Relaxed structures from a DFT study of an adlayer of acac on Al/Rh-terminated RhAl(110)

They can include metastable forms and reference structures, such as a clean host or a free molecule. Learned potentials proposed many of the starting structures, and made any amorphous part.

A slab (Al56C20H28O8Rh56), relaxed in rev-vdW-DF2 with the first 56 atoms held:
168
Lattice="14.6469 0 0 -4.8823 12.0831 0 0 0 27.5" pbc="T T F"
Al 3.662 0 6
Al 10.985 0 6
Rh 1.221 0.863 6
Rh 8.544 0.863 6
Al 6.103 1.726 6
Al 13.426 1.726 6
Rh 3.662 2.589 6
Rh 10.985 2.589 6
Al 1.221 3.452 6
Al 8.544 3.452 6
Rh -1.221 4.315 6
Rh 6.103 4.315 6
Al 3.662 5.178 6
Al 10.985 5.178 6
Rh 1.221 6.042 6
Rh 8.544 6.042 6
Al -1.221 6.905 6
Al 6.103 6.905 6
Rh 3.662 7.768 6
Rh 10.985 7.768 6
Al 1.221 8.631 6
Al 8.544 8.631 6
Rh -1.221 9.494 6
Rh 6.103 9.494 6
Al -3.662 10.357 6
Al 3.662 10.357 6
Rh 1.221 11.22 6
Rh 8.544 11.22 6
Al 0 0 8.114
Al 7.323 0 8.114
Rh 4.882 0.863 8.114
Rh 12.206 0.863 8.114
Al 2.441 1.726 8.114
Al 9.765 1.726 8.114
Rh 0 2.589 8.114
Rh 7.323 2.589 8.114
Al 4.882 3.452 8.114
Al 12.206 3.452 8.114
Rh 2.441 4.315 8.114
Rh 9.765 4.315 8.114
Al 0 5.178 8.114
Al 7.323 5.178 8.114
Rh -2.441 6.042 8.114
Rh 4.882 6.042 8.114
Al 2.441 6.905 8.114
Al 9.765 6.905 8.114
Rh 0 7.768 8.114
Rh 7.323 7.768 8.114
Al -2.441 8.631 8.114
Al 4.882 8.631 8.114
Rh 2.441 9.494 8.114
Rh 9.765 9.494 8.114
Al 0 10.357 8.114
Al 7.323 10.357 8.114
Rh -2.441 11.22 8.114
Rh 4.882 11.22 8.114
Al 10.988 0.004 10.204
Rh 1.23 0.861 10.189
Rh 8.537 0.858 10.191
Al 6.104 1.728 10.222
Al 13.427 1.74 10.205
Rh 3.655 2.597 10.216
Rh 10.986 2.601 10.186
Al 1.214 3.452 10.214
Al 8.547 3.459 10.211
Rh -1.222 4.323 10.219
Rh 6.096 4.317 10.182
Al 3.671 5.179 10.208
Al 10.986 5.174 10.225
Rh 1.209 6.045 10.175
Rh 8.547 6.04 10.163
Al -1.229 6.9 10.22
Al 6.112 6.912 10.221
Rh 3.67 7.774 10.189
Rh 10.974 7.777 10.166
Al 1.213 8.638 10.218
Al 8.539 8.626 10.23
Rh -1.217 9.492 10.188
Rh 6.099 9.502 10.237
Al -3.666 10.35 10.212
Al 3.662 10.359 10.232
Rh 1.224 11.216 10.211
Rh 8.542 11.212 10.18
Al -1.22 12.074 10.22
Rh 4.868 0.865 12.175
Rh 12.214 0.894 12.173
Rh -0.008 2.581 12.185
Rh 7.328 2.627 12.204
Rh 9.757 4.331 12.224
Rh 2.421 4.351 12.172
Rh 12.179 6.048 12.204
Rh 4.885 6.062 12.204
Rh -0.014 7.761 12.208
Rh 7.323 7.758 12.224
Rh 2.416 9.51 12.193
Rh 9.771 9.489 12.239
Rh -2.459 11.195 12.2
Rh 4.851 11.33 12.199
Al 2.425 6.903 12.322
Al 9.75 1.785 12.366
Al 7.337 5.192 12.395
Al 9.755 6.908 12.416
Al -2.454 8.613 12.388
Al 9.767 12.063 12.356
Al 7.394 10.336 12.45
Al 7.318 0.029 12.638
Al 2.433 1.702 12.577
Al 4.904 3.466 12.558
Al -0.02 5.178 12.626
Al 4.879 8.612 12.592
Al 12.187 3.462 12.692
Al -0.009 10.348 12.657
O 6.285 10.496 13.955
O 4.179 8.851 14.338
O 2.154 1.842 14.414
O 4.499 3.376 14.37
O -0.101 5.018 14.494
O -0.082 10.424 14.527
O 2.234 12.057 14.497
O 12.226 3.372 14.575
H 11.918 0.773 14.994
H 7.254 2.55 15.125
H 4.606 5.958 15.095
H -0.023 7.619 15.138
C 6.078 10.954 15.16
H -2.526 11.122 15.333
C 6.492 0.603 15.432
C 3.986 3.958 15.395
C -0.712 5.641 15.441
C 1.963 2.49 15.507
H 9.815 4.067 15.454
C 4.091 9.495 15.451
C -0.419 11.216 15.486
H -0.156 2.431 15.614
C 11.919 4.154 15.551
H 1.987 9.392 15.702
H 8.057 11.57 15.654
C 7.032 11.98 15.673
C 5.242 0.21 15.936
C 4.681 5.189 15.892
C 4.998 10.476 15.896
C 7.173 1.827 15.964
C 2.809 3.497 16.005
H 5.756 4.995 16.026
C -1.946 5.24 15.976
C -0.032 6.872 15.958
C -1.756 10.942 16.109
C 0.702 2.137 16.244
C 10.602 3.873 16.21
H 1.021 6.642 16.18
H 8.204 1.579 16.26
C 2.893 9.152 16.285
H 0.647 1.045 16.376
H -1.832 9.878 16.379
H 10.533 2.805 16.466
H 2.877 8.069 16.48
H 11.667 0.223 16.692
H 4.825 0.814 16.742
H 6.637 2.291 16.802
H 4.247 5.58 16.821
H -2.338 5.833 16.802
H -0.523 7.304 16.84
H 2.486 4.004 16.914
H 4.823 10.909 16.881
H -1.959 11.572 16.984
H 10.42 4.489 17.099
H 0.624 2.636 17.218
H 2.869 9.7 17.235

A slab (Al56C20H28O8Rh56), relaxed in rev-vdW-DF2 with the first 56 atoms held:
168
Lattice="14.6469 0 0 -4.8823 12.0831 0 0 0 27.5" pbc="T T F"
Al 3.662 0 6
Al 10.985 0 6
Rh 1.221 0.863 6
Rh 8.544 0.863 6
Al 6.103 1.726 6
Al 13.426 1.726 6
Rh 3.662 2.589 6
Rh 10.985 2.589 6
Al 1.221 3.452 6
Al 8.544 3.452 6
Rh -1.221 4.315 6
Rh 6.103 4.315 6
Al 3.662 5.178 6
Al 10.985 5.178 6
Rh 1.221 6.042 6
Rh 8.544 6.042 6
Al -1.221 6.905 6
Al 6.103 6.905 6
Rh 3.662 7.768 6
Rh 10.985 7.768 6
Al 1.221 8.631 6
Al 8.544 8.631 6
Rh -1.221 9.494 6
Rh 6.103 9.494 6
Al -3.662 10.357 6
Al 3.662 10.357 6
Rh 1.221 11.22 6
Rh 8.544 11.22 6
Al 0 0 8.114
Al 7.323 0 8.114
Rh 4.882 0.863 8.114
Rh 12.206 0.863 8.114
Al 2.441 1.726 8.114
Al 9.765 1.726 8.114
Rh 0 2.589 8.114
Rh 7.323 2.589 8.114
Al 4.882 3.452 8.114
Al 12.206 3.452 8.114
Rh 2.441 4.315 8.114
Rh 9.765 4.315 8.114
Al 0 5.178 8.114
Al 7.323 5.178 8.114
Rh -2.441 6.042 8.114
Rh 4.882 6.042 8.114
Al 2.441 6.905 8.114
Al 9.765 6.905 8.114
Rh 0 7.768 8.114
Rh 7.323 7.768 8.114
Al -2.441 8.631 8.114
Al 4.882 8.631 8.114
Rh 2.441 9.494 8.114
Rh 9.765 9.494 8.114
Al 0 10.357 8.114
Al 7.323 10.357 8.114
Rh -2.441 11.22 8.114
Rh 4.882 11.22 8.114
Al 3.664 0.001 10.216
Rh 1.231 0.856 10.174
Rh 8.538 0.859 10.185
Al 6.107 1.735 10.215
Al 13.432 1.729 10.198
Rh 3.661 2.595 10.195
Rh 10.993 2.609 10.196
Al 1.226 3.444 10.207
Al 8.546 3.461 10.21
Rh 6.102 4.317 10.18
Al 3.676 5.176 10.198
Rh 1.191 6.049 10.19
Rh 8.551 6.043 10.162
Al 6.108 6.906 10.216
Rh 10.992 7.747 10.184
Rh 3.663 7.773 10.189
Al 1.214 8.642 10.223
Al 8.532 8.631 10.224
Rh -1.216 9.493 10.19
Rh 6.093 9.497 10.232
Al -3.673 10.357 10.208
Al 3.659 10.357 10.226
Rh 1.222 11.218 10.21
Rh 8.537 11.212 10.174
Al 6.102 12.081 10.198
Rh -1.24 4.351 10.276
Al 10.998 5.184 10.254
Al -1.232 6.904 10.255
Rh 4.875 0.893 12.169
Rh 12.214 0.858 12.168
Rh 0.025 2.536 12.171
Rh 7.326 2.627 12.204
Rh 2.467 4.323 12.164
Rh 9.746 4.347 12.217
Rh 4.882 6.047 12.2
Rh -0.013 7.806 12.234
Rh 7.303 7.761 12.219
Rh 2.414 9.525 12.196
Rh 9.742 9.506 12.231
Rh -2.463 11.228 12.196
Rh 4.843 11.322 12.191
Al 9.739 1.768 12.343
Al 2.445 6.881 12.306
Al -2.499 8.706 12.333
Al 7.314 5.194 12.396
Rh 12.133 6.174 12.434
Al 9.697 6.953 12.382
Al 9.766 12.061 12.377
Al 12.239 3.396 12.525
Al 0.076 5.098 12.503
Al 7.364 10.335 12.477
Al 7.316 0.035 12.631
Al 2.453 1.723 12.634
Al 4.874 8.596 12.577
Al -0.009 10.408 12.641
Al 4.904 3.467 12.654
O 6.191 10.415 13.964
O -0.378 5.144 14.282
H 0.026 7.826 14.298
O 4.032 8.813 14.262
O 12.003 3.411 14.429
C -1.325 6.098 14.383
O 7.142 0.001 14.49
O 2.346 1.846 14.49
O 4.724 3.411 14.511
O -0.102 10.521 14.517
C 11.926 5.79 14.636
C 11.465 4.469 14.925
C -0.798 7.396 14.938
H 11.752 0.708 15.003
H 11.348 6.59 15.105
H -1.57 8.162 15.075
H 7.372 2.553 15.21
H 4.845 5.99 15.221
C 5.939 10.876 15.162
H -2.527 11.192 15.284
C 6.552 0.624 15.449
H -0.068 2.767 15.38
C 3.939 9.421 15.4
C 2.042 2.611 15.477
C 4.119 4.021 15.47
C -0.42 11.328 15.471
H 9.697 3.483 15.606
H 1.836 9.456 15.675
H 7.89 11.534 15.716
C 6.858 11.925 15.694
C 5.286 0.278 15.942
H -0.298 7.185 15.904
C 4.849 10.382 15.876
C 7.292 1.796 16.018
C 2.866 3.638 15.97
C 10.39 4.262 15.95
C 4.818 5.227 16.025
C 0.69 2.38 16.088
C -1.77 11.109 16.087
H 0.51 1.301 16.201
H 9.837 5.186 16.164
C 2.723 9.066 16.203
H 8.319 1.494 16.275
H 5.867 4.985 16.253
H 2.617 7.97 16.252
H -1.837 10.084 16.484
H 11.452 0.178 16.698
H 4.891 0.888 16.755
H 2.472 4.218 16.805
H 6.795 2.241 16.889
H 10.862 3.906 16.883
H 4.322 5.644 16.911
H 4.659 10.802 16.864
H -1.994 11.828 16.885
H 0.563 2.894 17.049
H 2.751 9.487 17.216

A slab (Al56C20H28O8Rh56), relaxed in rev-vdW-DF2 with the first 56 atoms held:
168
Lattice="14.6469 0 0 -4.8823 12.0831 0 0 0 27.5" pbc="T T F"
Al 3.662 0 6
Al 10.985 0 6
Rh 1.221 0.863 6
Rh 8.544 0.863 6
Al 6.103 1.726 6
Al 13.426 1.726 6
Rh 3.662 2.589 6
Rh 10.985 2.589 6
Al 1.221 3.452 6
Al 8.544 3.452 6
Rh -1.221 4.315 6
Rh 6.103 4.315 6
Al 3.662 5.178 6
Al 10.985 5.178 6
Rh 1.221 6.042 6
Rh 8.544 6.042 6
Al -1.221 6.905 6
Al 6.103 6.905 6
Rh 3.662 7.768 6
Rh 10.985 7.768 6
Al 1.221 8.631 6
Al 8.544 8.631 6
Rh -1.221 9.494 6
Rh 6.103 9.494 6
Al -3.662 10.357 6
Al 3.662 10.357 6
Rh 1.221 11.22 6
Rh 8.544 11.22 6
Al 0 0 8.114
Al 7.323 0 8.114
Rh 4.882 0.863 8.114
Rh 12.206 0.863 8.114
Al 2.441 1.726 8.114
Al 9.765 1.726 8.114
Rh 0 2.589 8.114
Rh 7.323 2.589 8.114
Al 4.882 3.452 8.114
Al 12.206 3.452 8.114
Rh 2.441 4.315 8.114
Rh 9.765 4.315 8.114
Al 0 5.178 8.114
Al 7.323 5.178 8.114
Rh -2.441 6.042 8.114
Rh 4.882 6.042 8.114
Al 2.441 6.905 8.114
Al 9.765 6.905 8.114
Rh 0 7.768 8.114
Rh 7.323 7.768 8.114
Al -2.441 8.631 8.114
Al 4.882 8.631 8.114
Rh 2.441 9.494 8.114
Rh 9.765 9.494 8.114
Al 0 10.357 8.114
Al 7.323 10.357 8.114
Rh -2.441 11.22 8.114
Rh 4.882 11.22 8.114
Al 10.989 0.004 10.204
Rh 1.23 0.862 10.189
Rh 8.537 0.858 10.191
Al 6.105 1.728 10.222
Al 13.428 1.74 10.206
Rh 3.656 2.597 10.216
Rh 10.986 2.602 10.185
Al 1.215 3.452 10.214
Al 8.548 3.46 10.211
Rh -1.222 4.324 10.219
Rh 6.097 4.318 10.183
Al 3.671 5.18 10.209
Al 10.987 5.175 10.225
Rh 1.209 6.045 10.176
Rh 8.548 6.041 10.164
Al -1.228 6.901 10.22
Al 6.112 6.912 10.221
Rh 3.671 7.775 10.188
Rh 10.975 7.777 10.166
Al 1.214 8.639 10.217
Al 8.54 8.627 10.23
Rh -1.217 9.493 10.187
Rh 6.1 9.502 10.236
Al -3.665 10.35 10.212
Al 3.663 10.36 10.232
Rh 1.224 11.216 10.212
Rh 8.543 11.213 10.181
Al -1.219 12.074 10.22
Rh 4.87 0.866 12.175
Rh 12.215 0.9 12.174
Rh -0.006 2.582 12.186
Rh 7.33 2.628 12.203
Rh 9.759 4.332 12.225
Rh 2.424 4.351 12.171
Rh 12.181 6.05 12.204
Rh 4.886 6.064 12.204
Rh -0.013 7.763 12.207
Rh 7.323 7.76 12.224
Rh 2.418 9.508 12.193
Rh 9.773 9.49 12.238
Rh -2.457 11.197 12.202
Rh 4.855 11.329 12.197
Al 2.428 6.905 12.323
Al 9.753 1.787 12.365
Al 7.338 5.193 12.394
Al 9.756 6.91 12.415
Al -2.452 8.615 12.389
Al 7.397 10.336 12.449
Al 9.769 12.065 12.355
Al 7.322 0.029 12.633
Al 2.435 1.704 12.578
Al 4.906 3.467 12.556
Al -0.019 5.18 12.623
Al 4.879 8.614 12.597
Al 12.189 3.465 12.698
Al -0.008 10.349 12.659
O 6.311 10.525 13.961
O 2.161 1.857 14.414
O 4.513 3.379 14.37
O 4.216 8.867 14.353
O -0.072 5.029 14.492
O -0.066 10.434 14.529
O 2.254 12.058 14.494
O 12.243 3.402 14.582
H 11.926 0.811 14.991
H 7.286 2.55 15.128
H 4.637 5.957 15.112
H 0.037 7.628 15.148
C 6.104 10.984 15.164
H -2.506 11.147 15.334
C 6.519 0.605 15.433
C 4.008 3.957 15.401
H 9.833 4.133 15.43
C -0.674 5.657 15.442
C 1.977 2.501 15.51
C 11.936 4.197 15.547
C 4.126 9.515 15.463
C -0.399 11.228 15.488
H -0.142 2.452 15.621
H 8.079 11.619 15.649
H 2.023 9.409 15.719
C 7.051 12.02 15.672
C 5.268 0.218 15.938
C 4.713 5.181 15.902
C 5.028 10.502 15.904
C 7.209 1.824 15.964
C 2.832 3.499 16.012
H 5.789 4.981 16.028
C -1.916 5.274 15.972
C 0.025 6.875 15.963
C -1.738 10.963 16.11
C 0.715 2.153 16.249
C 10.61 3.941 16.197
H 1.076 6.631 16.175
H 8.242 1.571 16.25
C 2.93 9.171 16.3
H 0.655 1.061 16.379
H -1.821 9.899 16.381
H 10.525 2.878 16.468
H 2.916 8.088 16.497
H 11.688 0.263 16.691
H 4.856 0.823 16.746
H 6.682 2.286 16.809
H 4.288 5.567 16.838
H -2.304 5.875 16.795
H 2.515 4.002 16.926
H -0.455 7.308 16.851
H 4.852 10.937 16.888
H -1.938 11.594 16.985
H 10.426 4.572 17.075
H 0.642 2.651 17.224
H 2.908 9.719 17.25

A slab (Al56C20H28O8Rh56), relaxed in rev-vdW-DF2 with the first 56 atoms held:
168
Lattice="14.6469 0 0 -4.8823 12.0831 0 0 0 27.5" pbc="T T F"
Al 3.662 0 6
Al 10.985 0 6
Rh 1.221 0.863 6
Rh 8.544 0.863 6
Al 6.103 1.726 6
Al 13.426 1.726 6
Rh 3.662 2.589 6
Rh 10.985 2.589 6
Al 1.221 3.452 6
Al 8.544 3.452 6
Rh -1.221 4.315 6
Rh 6.103 4.315 6
Al 3.662 5.178 6
Al 10.985 5.178 6
Rh 1.221 6.042 6
Rh 8.544 6.042 6
Al -1.221 6.905 6
Al 6.103 6.905 6
Rh 3.662 7.768 6
Rh 10.985 7.768 6
Al 1.221 8.631 6
Al 8.544 8.631 6
Rh -1.221 9.494 6
Rh 6.103 9.494 6
Al -3.662 10.357 6
Al 3.662 10.357 6
Rh 1.221 11.22 6
Rh 8.544 11.22 6
Al 0 0 8.114
Al 7.323 0 8.114
Rh 4.882 0.863 8.114
Rh 12.206 0.863 8.114
Al 2.441 1.726 8.114
Al 9.765 1.726 8.114
Rh 0 2.589 8.114
Rh 7.323 2.589 8.114
Al 4.882 3.452 8.114
Al 12.206 3.452 8.114
Rh 2.441 4.315 8.114
Rh 9.765 4.315 8.114
Al 0 5.178 8.114
Al 7.323 5.178 8.114
Rh -2.441 6.042 8.114
Rh 4.882 6.042 8.114
Al 2.441 6.905 8.114
Al 9.765 6.905 8.114
Rh 0 7.768 8.114
Rh 7.323 7.768 8.114
Al -2.441 8.631 8.114
Al 4.882 8.631 8.114
Rh 2.441 9.494 8.114
Rh 9.765 9.494 8.114
Al 0 10.357 8.114
Al 7.323 10.357 8.114
Rh -2.441 11.22 8.114
Rh 4.882 11.22 8.114
Al 3.664 0.001 10.216
Rh 1.231 0.856 10.174
Rh 8.538 0.859 10.185
Al 6.107 1.735 10.215
Al 13.432 1.729 10.198
Rh 3.661 2.595 10.195
Rh 10.993 2.61 10.196
Al 1.226 3.444 10.207
Al 8.546 3.461 10.211
Rh 6.102 4.317 10.181
Al 3.675 5.176 10.198
Rh 1.191 6.049 10.19
Rh 8.551 6.043 10.162
Al 6.107 6.906 10.216
Rh 10.992 7.747 10.184
Rh 3.663 7.773 10.189
Al 1.214 8.642 10.223
Al 8.532 8.631 10.224
Rh -1.216 9.494 10.19
Rh 6.093 9.497 10.232
Al -3.673 10.357 10.208
Al 3.659 10.357 10.227
Rh 1.222 11.218 10.21
Rh 8.537 11.212 10.174
Al 6.101 12.081 10.198
Rh -1.24 4.351 10.276
Al 10.998 5.184 10.254
Al -1.232 6.904 10.255
Rh 4.874 0.894 12.17
Rh 12.215 0.858 12.168
Rh 0.026 2.536 12.171
Rh 7.326 2.628 12.204
Rh 2.467 4.323 12.164
Rh 9.746 4.347 12.217
Rh 4.882 6.048 12.2
Rh -0.013 7.806 12.234
Rh 7.303 7.761 12.219
Rh 2.414 9.525 12.196
Rh 9.742 9.506 12.232
Rh -2.463 11.228 12.196
Rh 4.843 11.322 12.191
Al 9.738 1.769 12.343
Al 2.445 6.882 12.306
Al -2.499 8.706 12.334
Al 7.314 5.194 12.396
Rh 12.132 6.174 12.434
Al 9.696 6.953 12.382
Al 9.766 12.061 12.377
Al 12.239 3.395 12.524
Al 0.076 5.099 12.503
Al 7.364 10.335 12.477
Al 7.316 0.036 12.633
Al 2.453 1.723 12.636
Al 4.873 8.597 12.58
Al -0.009 10.408 12.64
Al 4.904 3.468 12.654
O 6.195 10.421 13.965
O -0.379 5.144 14.282
H 0.021 7.826 14.3
O 4.04 8.815 14.27
O 12.004 3.408 14.427
C -1.328 6.097 14.384
O 7.141 0.008 14.492
O 2.353 1.846 14.493
O 4.726 3.419 14.511
O -0.099 10.52 14.516
C 11.923 5.787 14.635
C 11.462 4.465 14.921
C -0.802 7.395 14.94
H 11.756 0.718 14.993
H 11.344 6.586 15.104
H -1.575 8.161 15.076
H 7.371 2.556 15.217
H 4.822 6.006 15.203
C 5.942 10.887 15.16
H -2.526 11.175 15.283
H -0.065 2.756 15.381
C 3.945 9.429 15.405
C 6.548 0.628 15.452
C 2.046 2.613 15.477
C 4.117 4.032 15.465
C -0.42 11.325 15.47
H 9.714 3.455 15.619
H 1.842 9.461 15.679
H 7.891 11.548 15.717
C 6.86 11.939 15.688
C 5.282 0.278 15.943
C 10.386 4.259 15.946
H -0.304 7.184 15.906
C 4.852 10.394 15.876
C 7.285 1.8 16.024
C 2.865 3.645 15.967
C 4.806 5.247 16.011
C 0.696 2.377 16.09
H 9.813 5.175 16.134
C -1.77 11.101 16.087
H 0.522 1.297 16.209
H 5.859 5.017 16.236
C 2.73 9.075 16.209
H 8.31 1.497 16.289
H 2.626 7.98 16.264
H -1.83 10.078 16.49
H 11.45 0.199 16.69
H 4.885 0.886 16.756
H 2.468 4.228 16.798
H 6.783 2.246 16.892
H 10.862 3.94 16.891
H 4.31 5.663 16.897
H 4.661 10.819 16.861
H -1.999 11.823 16.88
H 0.566 2.895 17.049
H 2.756 9.502 17.219

A slab (Al56C25H35O10Rh56), relaxed in rev-vdW-DF2 with the first 56 atoms held:
182
Lattice="14.6469 0 0 -4.8823 12.0831 0 0 0 27.5" pbc="T T F"
Al 3.662 0 6
Al 10.985 0 6
Rh 1.221 0.863 6
Rh 8.544 0.863 6
Al 6.103 1.726 6
Al 13.426 1.726 6
Rh 3.662 2.589 6
Rh 10.985 2.589 6
Al 1.221 3.452 6
Al 8.544 3.452 6
Rh -1.221 4.315 6
Rh 6.103 4.315 6
Al 3.662 5.178 6
Al 10.985 5.178 6
Rh 1.221 6.042 6
Rh 8.544 6.042 6
Al -1.221 6.905 6
Al 6.103 6.905 6
Rh 3.662 7.768 6
Rh 10.985 7.768 6
Al 1.221 8.631 6
Al 8.544 8.631 6
Rh -1.221 9.494 6
Rh 6.103 9.494 6
Al -3.662 10.357 6
Al 3.662 10.357 6
Rh 1.221 11.22 6
Rh 8.544 11.22 6
Al 0 0 8.114
Al 7.323 0 8.114
Rh 4.882 0.863 8.114
Rh 12.206 0.863 8.114
Al 2.441 1.726 8.114
Al 9.765 1.726 8.114
Rh 0 2.589 8.114
Rh 7.323 2.589 8.114
Al 4.882 3.452 8.114
Al 12.206 3.452 8.114
Rh 2.441 4.315 8.114
Rh 9.765 4.315 8.114
Al 0 5.178 8.114
Al 7.323 5.178 8.114
Rh -2.441 6.042 8.114
Rh 4.882 6.042 8.114
Al 2.441 6.905 8.114
Al 9.765 6.905 8.114
Rh 0 7.768 8.114
Rh 7.323 7.768 8.114
Al -2.441 8.631 8.114
Al 4.882 8.631 8.114
Rh 2.441 9.494 8.114
Rh 9.765 9.494 8.114
Al 0 10.357 8.114
Al 7.323 10.357 8.114
Rh -2.441 11.22 8.114
Rh 4.882 11.22 8.114
Rh 1.212 0.873 10.16
Rh 8.555 0.878 10.187
Al 6.098 1.736 10.215
Al 13.435 1.726 10.217
Rh 3.672 2.584 10.177
Al 1.22 3.45 10.219
Al 8.548 3.46 10.243
Rh 6.099 4.328 10.217
Al 3.667 5.165 10.204
Al 10.985 5.174 10.243
Rh 1.193 6.037 10.216
Rh 8.557 6.006 10.196
Al -1.228 6.917 10.227
Al 6.106 6.907 10.205
Rh 3.66 7.772 10.172
Rh 10.982 7.774 10.175
Al 1.203 8.642 10.219
Al 8.543 8.644 10.198
Rh -1.215 9.489 10.193
Rh 6.095 9.493 10.193
Al 3.654 10.349 10.2
Al -3.652 10.351 10.213
Rh 1.223 11.225 10.173
Rh 8.548 11.208 10.165
Al -1.208 12.073 10.21
Al 6.112 12.069 10.199
Rh 10.966 2.616 10.26
Rh -1.211 4.307 10.277
Rh 12.239 0.796 12.163
Rh 4.895 0.857 12.214
Rh 0.124 2.459 12.245
Rh 7.291 2.606 12.189
Rh 2.467 4.313 12.175
Rh -2.464 6.104 12.202
Rh 4.849 6.08 12.186
Rh 7.322 7.821 12.163
Rh -0.068 7.875 12.228
Rh 2.417 9.502 12.198
Rh 9.75 9.515 12.208
Rh -2.423 11.22 12.183
Rh 4.866 11.198 12.159
Al 2.455 6.924 12.284
Al 9.727 6.99 12.316
Al 2.421 12.081 12.34
Al 2.51 1.672 12.352
Al 9.771 1.662 12.444
Al 12.236 3.372 12.411
Rh 9.699 4.431 12.431
Al -4.842 12.039 12.378
Al 7.301 5.24 12.494
Al 0.025 5.264 12.582
Al 4.869 8.633 12.577
Al 4.865 3.421 12.711
Al -2.48 8.7 12.698
Al 7.342 10.341 12.689
Al -0.021 10.386 12.755
O -0.012 3.871 13.917
O 0.17 6.457 14.143
O 11.866 3.398 14.209
O 9.629 1.593 14.344
C 10.884 4.325 14.332
O 6.749 5.319 14.262
H 12.163 6.101 14.312
O 4.945 8.776 14.43
O 7.102 10.631 14.527
O 4.632 3.56 14.578
C 9.508 3.96 14.619
O -2.431 8.783 14.593
O -0.011 10.413 14.64
C 9.084 2.627 14.885
C 11.365 5.622 14.94
H 8.919 4.73 15.117
H 10.562 6.357 15.082
H 7.264 7.745 15.056
H 9.768 9.699 15.07
C 0.069 3.812 15.211
H 2.433 9.38 15.205
H 7.122 1.952 15.322
H -0.715 1.862 15.385
H 1.047 1.942 15.434
C 6.381 5.833 15.38
C 0.107 6.268 15.421
C 4.529 9.44 15.449
H 5.005 0.861 15.541
C -2.805 9.652 15.466
C -0.668 10.99 15.583
C 6.467 11.026 15.568
H 11.853 1 15.662
C 4.554 4.164 15.708
C 0.128 2.444 15.788
H 0.411 8.354 15.774
C 7.989 2.358 15.873
H 11.849 5.4 15.91
C 7.149 7.019 15.882
C 10.428 9.533 15.949
C 0.105 4.979 15.979
C 3.174 9.067 15.968
C 5.259 10.477 16.039
C -1.984 10.68 15.964
C 5.332 5.265 16.114
H 3.095 7.972 16.056
H 8.166 6.704 16.175
C 4.94 0.028 16.269
C 11.96 0.104 16.3
H 2.523 4.075 16.322
C 0.013 7.476 16.296
H 10.228 8.507 16.295
H 7.673 3.255 16.422
H 8.153 12.007 16.443
H -1.05 7.683 16.505
H 1.091 11.804 16.49
H 8.323 1.575 16.572
H 3.415 2.56 16.56
C 3.492 3.652 16.641
H 6.666 7.503 16.74
H 10.177 10.251 16.741
H -2.412 11.296 16.756
H 0.104 2.45 16.885
H 2.929 9.547 16.926
H 4.83 10.939 16.928
H 0.108 4.885 17.065
H 5.106 5.7 17.088
H 4.443 0.375 17.183
H 11.48 0.296 17.268
H 0.526 7.317 17.255
H 3.669 3.945 17.685
